Relaxed structures from a DFT study of Se on As's site at the intrinsic stacking fault on (111) in GaAs (F-43m)

They can include metastable forms, forms that only their symmetry keeps from distorting, and reference structures, such as a clean host or a free molecule. Many lattices were held, and may come from another functional. Learned potentials proposed many of the starting structures, and made any amorphous part.

A periodic cell with the fault and a point defect at one site (95 As, 96 Ga and 1 Se atoms, charge +1), relaxed in r2SCAN:
192
Lattice="12.0318 -6.9465 0 0 13.8931 0 0 0 26.2312" pbc="T T T"
As 6.017 -3.473 2.436
As 10.026 -3.473 2.435
As 0 0 2.434
As 4.01 0 2.435
As 8.021 0 2.434
As 2.005 3.474 2.435
As 6.015 3.473 2.436
As 10.026 3.474 2.435
As 0 6.948 2.435
As 4.01 6.947 2.434
As 8.021 6.947 2.435
As 2.005 10.42 2.435
Ga 8.022 -4.631 3.25
Ga 2.005 -1.157 3.247
Ga 6.017 -1.158 3.248
Ga 10.027 -1.156 3.248
Ga 0 2.316 3.247
Ga 4.009 2.315 3.249
Ga 8.021 2.315 3.247
Ga 2.005 5.79 3.247
Ga 6.015 5.789 3.247
Ga 10.027 5.789 3.247
Ga 0 9.264 3.249
Ga 4.011 9.262 3.248
As 8.021 -4.631 5.711
As 2.007 -1.159 5.708
As 6.017 -1.158 5.707
As 10.026 -1.156 5.707
As 0 2.318 5.708
As 4.01 2.316 5.711
As 8.02 2.314 5.706
As 2.006 5.79 5.706
As 6.014 5.789 5.707
As 10.024 5.788 5.708
As 0 9.262 5.711
As 4.011 9.261 5.707
Ga 10.028 -5.79 6.516
Ga 4.014 -2.317 6.518
Ga 8.022 -2.314 6.522
Ga 2.003 1.157 6.516
Ga 6.016 1.156 6.521
Ga 10.025 1.158 6.521
Ga 0 4.635 6.518
Ga 4.009 4.633 6.521
Ga 8.018 4.629 6.518
Ga 2.007 8.105 6.521
Ga 6.015 8.103 6.522
Ga 0 11.58 6.515
As 10.011 -5.78 8.988
As 4.016 -2.319 8.977
As 8.019 -2.314 8.98
As 2.02 1.166 8.987
As 6.018 1.158 8.98
As 10.026 1.155 8.98
As 0 4.637 8.977
As 4.013 4.633 8.98
As 8.016 4.627 8.977
As 2.006 8.102 8.98
As 6.013 8.104 8.98
As 0 11.56 8.988
Ga 0 0 9.701
Ga 6.02 -3.476 9.806
Ga 10.028 -3.459 9.797
Ga 4.022 -0.008 9.798
Ga 8.021 0 9.807
Ga 2.004 3.487 9.797
Ga 6.013 3.471 9.805
Ga 10.014 3.467 9.797
Ga 4.011 6.946 9.807
Ga 8.01 6.938 9.798
Ga 0 6.951 9.805
Ga 2.018 10.414 9.797
As 6.017 -3.475 12.275
As 10.036 -3.46 12.267
As 4.018 -0.016 12.268
As 8.021 -0.001 12.275
As 1.997 3.487 12.267
As 6.015 3.471 12.274
As 10.01 3.473 12.267
As 0.001 6.947 12.274
As 4.011 6.945 12.276
As 8.013 6.93 12.268
As 2.022 10.419 12.268
Se -0.001 13.892 12.278
Ga 9.936 -5.738 13.139
Ga 8.015 -2.315 13.114
Ga 2.095 1.209 13.14
Ga 6.02 1.16 13.113
Ga 10.028 1.15 13.113
Ga 0 4.641 13.124
Ga 4.016 4.631 13.113
Ga 8.011 4.624 13.124
Ga 2.004 8.097 13.113
Ga 6.011 8.107 13.114
Ga 0 11.472 13.14
Ga 4.02 11.571 13.125
As 10.028 -5.79 15.584
As 4.015 -2.319 15.582
As 8.022 -2.316 15.575
As 2.006 1.156 15.585
As 6.018 1.157 15.575
As 10.027 1.155 15.574
As 0.001 4.634 15.581
As 4.013 4.631 15.574
As 8.019 4.628 15.581
As 2.007 8.102 15.575
As 6.016 8.103 15.575
As 0.001 11.577 15.584
Ga 6.022 -3.477 16.404
Ga 10.027 -3.464 16.403
Ga 0.001 -0.001 16.401
Ga 4.022 -0.006 16.403
Ga 8.023 -0.001 16.401
Ga 2.008 3.483 16.403
Ga 6.013 3.47 16.403
Ga 10.019 3.466 16.402
Ga 4.012 6.946 16.401
Ga 8.013 6.941 16.403
Ga 0.002 6.95 16.403
Ga 2.016 10.413 16.403
As 0.001 -0.001 18.848
As 6.017 -3.474 18.852
As 10.027 -3.475 18.851
As 4.012 0 18.851
As 8.022 -0.001 18.85
As 2.007 3.472 18.851
As 6.017 3.472 18.851
As 10.028 3.472 18.851
As 0.001 6.946 18.851
As 4.012 6.946 18.85
As 8.022 6.947 18.851
As 2.005 10.418 18.851
Ga 8.021 -4.631 19.671
Ga 2.008 -1.159 19.669
Ga 6.018 -1.159 19.67
Ga 10.027 -1.158 19.67
Ga 0.002 2.317 19.668
Ga 4.013 2.316 19.671
Ga 8.022 2.314 19.669
Ga 2.007 5.789 19.67
Ga 6.016 5.788 19.67
Ga 10.026 5.787 19.668
Ga 0.001 9.26 19.671
Ga 4.012 9.261 19.67
As 8.022 -4.631 22.123
As 2.006 -1.158 22.121
As 6.016 -1.157 22.123
As 10.027 -1.159 22.122
As 0.001 2.315 22.121
As 4.011 2.316 22.123
As 8.022 2.315 22.122
As 2.006 5.788 22.122
As 6.017 5.789 22.122
As 10.028 5.789 22.121
As 0 9.262 22.123
As 4.01 9.262 22.123
Ga 10.028 -5.789 22.939
Ga 4.011 -2.316 22.939
Ga 8.022 -2.315 22.94
Ga 2.006 1.158 22.939
Ga 6.017 1.158 22.94
Ga 10.027 1.157 22.939
Ga 0.001 4.631 22.939
Ga 4.012 4.631 22.939
Ga 8.022 4.631 22.939
Ga 2.006 8.104 22.939
Ga 6.016 8.105 22.94
Ga 0.001 11.578 22.939
As 10.027 -5.789 25.393
As 4.01 -2.315 25.394
As 8.021 -2.315 25.394
As 2.005 1.158 25.393
As 6.016 1.158 25.394
As 10.027 1.158 25.394
As 0 4.631 25.394
As 4.011 4.631 25.394
As 8.021 4.631 25.394
As 2.005 8.104 25.394
As 6.016 8.105 25.394
As 0 11.578 25.393
Ga 6.016 -3.473 26.209
Ga 10.027 -3.473 26.209
Ga 0 0 26.208
Ga 4.011 0.001 26.209
Ga 8.022 0 26.208
Ga 2.006 3.474 26.209
Ga 6.016 3.474 26.209
Ga 10.027 3.474 26.209
Ga 0 6.947 26.209
Ga 4.011 6.947 26.209
Ga 8.022 6.947 26.209
Ga 2.005 10.42 26.209

A periodic cell with the fault and a point defect at one site (95 As, 96 Ga and 1 Se atoms, charge +1), relaxed in r2SCAN:
192
Lattice="12.0318 -6.9465 0 0 13.8931 0 0 0 26.2312" pbc="T T T"
As 6.016 -3.473 2.437
As 10.026 -3.473 2.436
As 0 0 2.436
As 4.01 0 2.437
As 8.021 0 2.437
As 2.005 3.473 2.437
As 6.016 3.474 2.436
As 10.026 3.473 2.437
As 0 6.947 2.437
As 4.01 6.947 2.437
As 8.021 6.946 2.437
As 2.005 10.42 2.436
Ga 8.021 -4.631 3.252
Ga 2.005 -1.158 3.251
Ga 6.016 -1.158 3.252
Ga 10.027 -1.158 3.252
Ga 0 2.315 3.251
Ga 4.011 2.316 3.251
Ga 8.021 2.316 3.252
Ga 2.005 5.789 3.252
Ga 6.015 5.789 3.252
Ga 10.027 5.789 3.252
Ga 0 9.262 3.252
Ga 4.011 9.263 3.252
As 8.021 -4.631 5.71
As 12.031 -4.63 5.709
As 2.005 -1.158 5.709
As 6.015 -1.157 5.709
As 10.026 -1.158 5.709
As 4.01 2.316 5.709
As 8.02 2.316 5.709
As 2.005 5.789 5.709
As 6.015 5.789 5.709
As 10.026 5.789 5.709
As -0.001 9.263 5.709
As 4.01 9.263 5.709
Ga 10.026 -5.789 6.523
Ga 4.011 -2.314 6.523
Ga 8.021 -2.315 6.522
Ga 2.005 1.158 6.519
Ga 6.015 1.158 6.523
Ga 10.026 1.158 6.522
Ga 0 4.632 6.523
Ga 4.009 4.632 6.523
Ga 8.021 4.632 6.522
Ga 2.005 8.105 6.522
Ga 6.015 8.105 6.522
Ga -0.001 11.579 6.523
As 10.025 -5.788 8.982
As 4.01 -2.316 8.982
As 8.02 -2.315 8.979
As 2.005 1.158 8.981
As 6.016 1.158 8.982
As 10.026 1.158 8.98
As -0.001 4.632 8.982
As 4.011 4.632 8.982
As 8.022 4.632 8.979
As 2.005 8.104 8.979
As 6.015 8.105 8.98
As -0.001 11.577 8.982
Ga 6.017 -3.473 9.799
Ga 10.025 -3.472 9.797
Ga 0 0.001 9.795
Ga 4.011 0.001 9.795
Ga 8.022 0 9.799
Ga 2.005 3.474 9.795
Ga 6.017 3.475 9.797
Ga 10.025 3.473 9.799
Ga 0 6.948 9.799
Ga 4.011 6.948 9.799
Ga 8.02 6.947 9.799
Ga 2.005 10.418 9.796
As 6.018 -3.474 12.271
As 10.021 -3.47 12.269
As 4.027 -0.009 12.28
As 8.024 -0.001 12.271
As 2.005 3.492 12.28
As 6.022 3.477 12.269
As 10.025 3.472 12.271
As 0 6.949 12.271
As 4.011 6.95 12.271
As 8.019 6.946 12.271
As 12.017 6.939 12.28
As 2.005 10.414 12.269
Ga 2.006 1.158 12.994
Ga 10.015 -5.781 13.091
Ga 8.017 -2.313 13.1
Ga 12.018 -2.31 13.092
Ga 6.027 1.166 13.092
Ga 10.027 1.158 13.098
Ga 4.023 4.637 13.092
Ga 8.025 4.633 13.1
Ga 2.005 8.1 13.1
Ga 6.016 8.105 13.098
Ga 0.001 11.564 13.091
Ga 4.008 11.563 13.092
As 10.019 -5.774 15.561
As 8.02 -2.315 15.568
As 12.016 -2.316 15.562
Se 2.006 1.158 15.569
As 6.025 1.172 15.561
As 10.027 1.158 15.567
As 4.028 4.631 15.561
As 8.024 4.632 15.568
As 2.006 8.102 15.568
As 6.017 8.104 15.567
As 0.009 11.563 15.561
As 4.003 11.564 15.562
Ga 6.022 -3.476 16.4
Ga 10.018 -3.467 16.411
Ga 4.101 -0.051 16.428
Ga 8.027 -0.003 16.401
Ga 6.026 3.479 16.41
Ga 10.022 3.471 16.401
Ga 2.006 3.577 16.428
Ga 8.017 6.943 16.401
Ga 11.942 6.894 16.429
Ga 0.001 6.953 16.4
Ga 4.011 6.953 16.401
Ga 2.006 10.409 16.411
As 8.022 0.002 18.85
As 10.029 3.471 18.85
As -0.001 6.945 18.85
As 8.022 6.948 18.85
As 6.015 10.418 18.85
As 10.02 -3.47 18.856
As 0.008 0.003 18.861
As 4.004 0.003 18.861
As 2.006 3.465 18.862
As 6.023 3.476 18.856
As 4.013 6.945 18.85
As 2.006 10.411 18.856
Ga 12.02 -4.624 19.677
Ga 6.024 -1.162 19.672
Ga 10.026 -1.154 19.676
Ga 4.024 2.323 19.677
Ga 8.026 2.314 19.676
Ga 12.03 2.312 19.676
Ga 2.006 5.797 19.672
Ga 6.018 5.792 19.676
Ga 10.02 5.784 19.672
Ga 4.015 9.259 19.676
Ga 8.018 9.261 19.676
Ga 2.006 12.72 19.677
As 8.02 -4.631 22.126
As 2.006 -1.159 22.125
As 6.014 -1.157 22.123
As 10.026 -1.158 22.126
As 0 2.315 22.126
As 4.012 2.315 22.126
As 8.024 2.315 22.126
As 2.006 5.785 22.123
As 6.018 5.789 22.126
As 10.029 5.789 22.122
As 0 9.26 22.126
As 4.012 9.26 22.126
Ga 10.026 -5.789 22.944
Ga 8.021 -2.315 22.943
Ga 2.006 1.157 22.943
Ga 6.019 1.158 22.944
Ga 10.028 1.157 22.947
Ga 0 4.632 22.944
Ga 4.013 4.632 22.944
Ga 8.023 4.631 22.943
Ga 2.006 8.102 22.943
Ga 6.017 8.104 22.947
Ga 0 11.575 22.944
Ga 4.012 11.575 22.944
As 10.027 -5.789 25.396
As 4.011 -2.316 25.396
As 8.02 -2.315 25.396
As 2.006 1.157 25.395
As 6.016 1.157 25.396
As 10.027 1.157 25.398
As 0 4.63 25.396
As 4.011 4.631 25.396
As 8.023 4.631 25.396
As 2.006 8.102 25.396
As 6.016 8.104 25.398
As 0 11.577 25.396
Ga 6.016 -3.473 26.214
Ga 10.026 -3.473 26.213
Ga 0 0 26.213
Ga 4.011 0 26.213
Ga 8.022 0 26.214
Ga 2.006 3.473 26.213
Ga 6.017 3.473 26.213
Ga 10.027 3.473 26.214
Ga 0 6.946 26.214
Ga 4.011 6.946 26.214
Ga 8.022 6.946 26.214
Ga 2.006 10.419 26.212

A periodic cell with the fault and a point defect at one site (95 As, 96 Ga and 1 Se atoms, charge +1), relaxed in r2SCAN:
192
Lattice="12.0318 -6.9465 0 0 13.8931 0 0 0 26.2312" pbc="T T T"
As 6.016 -3.474 2.433
As 10.026 -3.473 2.436
As 4.011 -0.001 2.433
As 8.022 0 2.433
As 12.03 0.001 2.432
As 2.004 3.475 2.433
As 6.015 3.473 2.436
As 10.025 3.472 2.433
As 4.01 6.948 2.433
As 8.019 6.946 2.433
As 12.029 6.945 2.433
As 2.005 10.419 2.436
Ga 2.004 -1.156 3.24
Ga 6.018 -1.16 3.243
Ga 10.027 -1.156 3.248
Ga 0.001 2.314 3.24
Ga 4.008 2.314 3.24
Ga 8.021 2.314 3.247
Ga 12.03 2.316 3.247
Ga 2.005 5.792 3.243
Ga 6.014 5.79 3.247
Ga 10.023 5.787 3.243
Ga 4.012 9.263 3.248
Ga 8.02 9.261 3.247
As 8.02 -4.631 5.708
As 12.017 -4.622 5.713
As 6.023 -1.161 5.704
As 10.026 -1.156 5.708
As 4.026 2.325 5.712
As 8.023 2.316 5.708
As 2.006 5.797 5.704
As 6.017 5.791 5.708
As 10.019 5.785 5.704
As -0.001 9.261 5.708
As 4.012 9.261 5.708
As 2.006 12.719 5.712
Ga 2.006 1.159 6.421
Ga 4.025 -2.319 6.519
Ga 8.027 -2.318 6.529
Ga 6.026 1.148 6.519
Ga 10.027 1.158 6.528
Ga 0.004 4.646 6.519
Ga 4.007 4.645 6.519
Ga 8.016 4.628 6.528
Ga 12.018 4.628 6.519
Ga 2.005 8.111 6.528
Ga 6.017 8.105 6.528
Ga 10.017 8.095 6.519
As 10.02 -5.775 8.976
As 8.02 -2.314 8.984
As 12.017 -2.315 8.976
Se 2.006 1.158 8.985
As 6.024 1.171 8.977
As 10.028 1.158 8.984
As 4.027 4.632 8.977
As 8.023 4.632 8.984
As 2.006 8.103 8.984
As 6.017 8.105 8.984
As 0.008 11.565 8.976
As 4.004 11.565 8.976
Ga 6.023 -3.475 9.821
Ga 10.018 -3.467 9.828
Ga 4.1 -0.051 9.849
Ga 8.027 -0.003 9.82
Ga 6.025 3.479 9.829
Ga 10.022 3.472 9.821
Ga 2.006 3.577 9.849
Ga 8.018 6.943 9.821
Ga 11.944 6.896 9.848
Ga 0.002 6.953 9.821
Ga 4.011 6.954 9.82
Ga 2.006 10.41 9.828
As 6.018 -3.473 12.283
As 10.023 -3.471 12.286
As 0.002 0.001 12.292
As 4.011 0.001 12.293
As 8.024 0 12.282
As 2.006 3.473 12.292
As 6.02 3.476 12.286
As 10.027 3.473 12.282
As 0.001 6.948 12.282
As 4.012 6.948 12.281
As 8.021 6.947 12.282
As 2.006 10.416 12.286
Ga 10.018 -5.783 13.115
Ga 8.017 -2.312 13.116
Ga 12.022 -2.31 13.115
Ga 2.006 1.158 13.116
Ga 6.027 1.163 13.115
Ga 10.028 1.158 13.114
Ga 4.021 4.638 13.115
Ga 8.026 4.634 13.116
Ga 2.006 8.1 13.116
Ga 6.017 8.105 13.114
Ga 0 11.567 13.115
Ga 4.011 11.566 13.115
As 10.028 -5.788 15.575
As 4.012 -2.315 15.575
As 8.022 -2.315 15.577
As 2.007 1.158 15.574
As 6.017 1.158 15.575
As 10.028 1.158 15.575
As 0.001 4.632 15.575
As 4.012 4.632 15.575
As 8.023 4.632 15.577
As 2.007 8.104 15.577
As 6.017 8.105 15.575
As 0.001 11.578 15.575
Ga 6.018 -3.473 16.397
Ga 10.028 -3.472 16.397
Ga 0 0 16.396
Ga 4.014 0 16.397
Ga 8.024 0.001 16.398
Ga 2.007 3.476 16.397
Ga 6.018 3.474 16.396
Ga 10.027 3.473 16.397
Ga 0.001 6.948 16.397
Ga 4.013 6.948 16.398
Ga 8.022 6.947 16.397
Ga 2.007 10.42 16.397
As 6.016 -3.473 18.848
As 10.027 -3.473 18.848
As 0.001 0 18.847
As 4.01 0 18.847
As 8.021 0 18.848
As 2.005 3.473 18.847
As 6.016 3.473 18.847
As 10.027 3.473 18.848
As 0 6.946 18.848
As 4.011 6.946 18.848
As 8.022 6.947 18.848
As 2.005 10.42 18.848
Ga 8.021 -4.631 19.665
Ga 2.006 -1.158 19.664
Ga 6.016 -1.158 19.664
Ga 10.027 -1.158 19.664
Ga 0 2.316 19.664
Ga 4.011 2.316 19.664
Ga 8.022 2.316 19.664
Ga 2.006 5.789 19.664
Ga 6.017 5.789 19.664
Ga 10.027 5.789 19.664
Ga 0.001 9.262 19.664
Ga 4.011 9.262 19.664
As 8.021 -4.631 22.119
As 2.005 -1.158 22.119
As 6.015 -1.158 22.12
As 10.026 -1.158 22.119
As -0.001 2.315 22.119
As 4.01 2.315 22.119
As 8.021 2.315 22.119
As 2.005 5.788 22.12
As 6.015 5.789 22.119
As 10.026 5.788 22.12
As 0 9.262 22.119
As 4.01 9.262 22.119
Ga 10.026 -5.789 22.935
Ga 4.01 -2.316 22.934
Ga 8.021 -2.316 22.935
Ga 2.005 1.157 22.934
Ga 6.016 1.158 22.934
Ga 10.026 1.157 22.934
Ga 0 4.631 22.934
Ga 4.011 4.631 22.934
Ga 8.02 4.631 22.935
Ga 2.005 8.104 22.935
Ga 6.016 8.104 22.934
Ga 0 11.578 22.934
As 4.01 -2.316 25.392
As 8.021 -2.316 25.393
As 12.03 -2.316 25.392
As 2.004 1.157 25.391
As 6.015 1.157 25.392
As 10.025 1.157 25.391
As 4.009 4.631 25.392
As 8.019 4.63 25.393
As 12.03 4.63 25.392
As 2.004 8.105 25.393
As 6.015 8.104 25.391
As 10.025 8.104 25.392
Ga 6.015 -3.474 26.205
Ga 10.027 -3.474 26.206
Ga -0.001 0 26.203
Ga 4.009 0 26.203
Ga 8.021 0 26.205
Ga 2.004 3.473 26.203
Ga 6.014 3.472 26.206
Ga 10.025 3.472 26.205
Ga -0.001 6.947 26.204
Ga 4.01 6.947 26.205
Ga 8.02 6.946 26.205
Ga 2.004 10.421 26.206

A periodic cell with the fault and a point defect at one site (95 As, 96 Ga and 1 Se atoms, charge +1), relaxed in r2SCAN:
192
Lattice="12.0318 -6.9465 0 0 13.8931 0 0 0 26.2312" pbc="T T T"
As 6.014 -3.474 2.436
As 10.011 -3.473 2.429
Se -0.001 -0.001 2.439
As 4.017 0.011 2.428
As 8.02 -0.001 2.436
As 2.019 3.474 2.428
As 6.016 3.473 2.436
As 10.032 3.459 2.428
As -0.001 6.945 2.436
As 4.01 6.946 2.436
As 8.012 6.958 2.428
As 1.998 10.406 2.428
Ga 8.012 -4.627 3.274
Ga 2.093 -1.21 3.296
Ga 6.02 -1.162 3.267
Ga 10.026 -1.151 3.267
Ga 4.018 2.32 3.274
Ga 8.014 2.313 3.267
Ga -0.001 2.418 3.297
Ga 9.937 5.737 3.297
Ga 2.004 5.795 3.267
Ga 6.01 5.784 3.267
Ga -0.001 9.252 3.273
Ga 4.016 9.259 3.267
As 8.014 -4.628 5.721
As 1.997 -1.154 5.73
As 6.015 -1.157 5.717
As 10.024 -1.159 5.718
As -0.001 2.307 5.73
As 4.016 2.318 5.721
As 8.022 2.314 5.717
As 2.006 5.787 5.718
As 6.015 5.79 5.717
As 10.033 5.792 5.73
As -0.001 9.255 5.721
As 4.008 9.26 5.717
Ga 10.013 -5.782 6.545
Ga 4.017 -2.32 6.539
Ga 8.02 -2.313 6.543
Ga 2.018 1.165 6.545
Ga 6.019 1.157 6.543
Ga 10.024 1.155 6.543
Ga 0 4.639 6.54
Ga 4.011 4.634 6.543
Ga 8.014 4.626 6.54
Ga 2.007 8.101 6.543
Ga 6.012 8.103 6.543
Ga 0 11.562 6.545
As 10.027 -5.788 8.992
As 4.008 -2.314 8.989
As 8.02 -2.314 8.991
As 2.005 1.158 8.992
As 6.017 1.159 8.991
As 10.026 1.157 8.991
As 0 4.629 8.989
As 4.012 4.632 8.991
As 8.024 4.633 8.989
As 2.005 8.103 8.991
As 6.015 8.105 8.991
As 0 11.578 8.992
Ga 6.015 -3.472 9.814
Ga 10.025 -3.471 9.815
Ga 0 0 9.816
Ga 4.013 0.002 9.816
Ga 8.022 0.001 9.817
Ga 2.007 3.475 9.815
Ga 6.017 3.474 9.814
Ga 10.027 3.472 9.816
Ga 0 6.946 9.814
Ga 4.011 6.947 9.817
Ga 8.02 6.948 9.815
Ga 2.006 10.418 9.816
As 6.015 -3.471 12.277
As 10.027 -3.472 12.279
As 0 0.002 12.279
As 4.011 0.002 12.279
As 8.022 0.002 12.279
As 2.006 3.475 12.279
As 6.018 3.476 12.277
As 10.027 3.475 12.279
As 0 6.947 12.278
As 4.011 6.948 12.279
As 8.022 6.948 12.278
As 2.006 10.421 12.279
Ga 10.026 -5.787 13.104
Ga 4.01 -2.314 13.104
Ga 8.02 -2.314 13.103
Ga 2.005 1.159 13.104
Ga 6.016 1.16 13.103
Ga 10.027 1.159 13.103
Ga 0 4.632 13.104
Ga 4.011 4.632 13.103
Ga 8.021 4.633 13.104
Ga 2.005 8.105 13.103
Ga 6.016 8.106 13.103
Ga 0 11.579 13.104
As 10.028 -5.786 15.569
As 4.012 -2.313 15.57
As 8.022 -2.313 15.569
As 2.006 1.16 15.569
As 6.017 1.161 15.569
As 10.028 1.161 15.569
As 0.001 4.634 15.57
As 4.012 4.633 15.569
As 8.022 4.634 15.57
As 2.006 8.107 15.569
As 6.017 8.107 15.569
As 0.001 11.58 15.569
Ga 6.018 -3.471 16.387
Ga 10.028 -3.471 16.386
Ga 0.001 0.003 16.387
Ga 4.012 0.003 16.386
Ga 8.022 0.003 16.385
Ga 2.007 3.476 16.386
Ga 6.017 3.476 16.387
Ga 10.028 3.476 16.386
Ga 0.001 6.95 16.387
Ga 4.012 6.949 16.385
Ga 8.022 6.949 16.386
Ga 2.007 10.422 16.386
As 6.017 -3.471 18.844
As 10.027 -3.471 18.843
As 0.001 0.003 18.843
As 4.011 0.002 18.843
As 8.022 0.002 18.841
As 2.006 3.476 18.843
As 6.016 3.475 18.843
As 10.027 3.476 18.843
As 0 6.95 18.843
As 4.011 6.949 18.841
As 8.021 6.949 18.843
As 2.006 10.422 18.843
Ga 8.023 -4.629 19.657
Ga 2.006 -1.155 19.654
Ga 6.017 -1.155 19.655
Ga 10.027 -1.154 19.655
Ga 0.001 2.318 19.654
Ga 4.01 2.317 19.657
Ga 8.021 2.318 19.655
Ga 2.006 5.792 19.655
Ga 6.016 5.791 19.655
Ga 10.027 5.791 19.654
Ga 0.001 9.266 19.657
Ga 4.012 9.264 19.655
As 8.021 -4.63 22.118
As 2.007 -1.157 22.115
As 6.017 -1.157 22.114
As 10.026 -1.155 22.115
As 0 2.319 22.116
As 4.01 2.317 22.118
As 8.02 2.316 22.114
As 2.006 5.792 22.114
As 6.014 5.79 22.114
As 10.024 5.789 22.115
As 0 9.264 22.118
As 4.011 9.262 22.115
Ga 10.029 -5.788 22.923
Ga 4.014 -2.316 22.925
Ga 8.022 -2.313 22.93
Ga 2.003 1.158 22.923
Ga 6.016 1.158 22.929
Ga 10.025 1.16 22.929
Ga 0 4.636 22.925
Ga 4.01 4.633 22.929
Ga 8.018 4.631 22.925
Ga 2.006 8.106 22.93
Ga 6.016 8.105 22.93
Ga 0 11.582 22.923
As 10.012 -5.781 25.395
As 4.017 -2.32 25.386
As 8.019 -2.314 25.39
As 2.019 1.166 25.395
As 6.017 1.158 25.39
As 10.025 1.156 25.39
As -0.001 4.639 25.386
As 4.011 4.633 25.39
As 8.013 4.627 25.386
As 2.005 8.103 25.39
As 6.013 8.104 25.39
As -0.001 11.561 25.395
Ga 0 0 26.105
Ga 6.021 -3.476 26.211
Ga 10.03 -3.46 26.201
Ga 4.02 -0.01 26.201
Ga 8.021 0 26.21
Ga 2.001 3.488 26.201
Ga 6.01 3.47 26.21
Ga 10.012 3.47 26.201
Ga 4.01 6.947 26.21
Ga 8.01 6.937 26.201
Ga -0.001 6.953 26.211
Ga 2.019 10.417 26.201
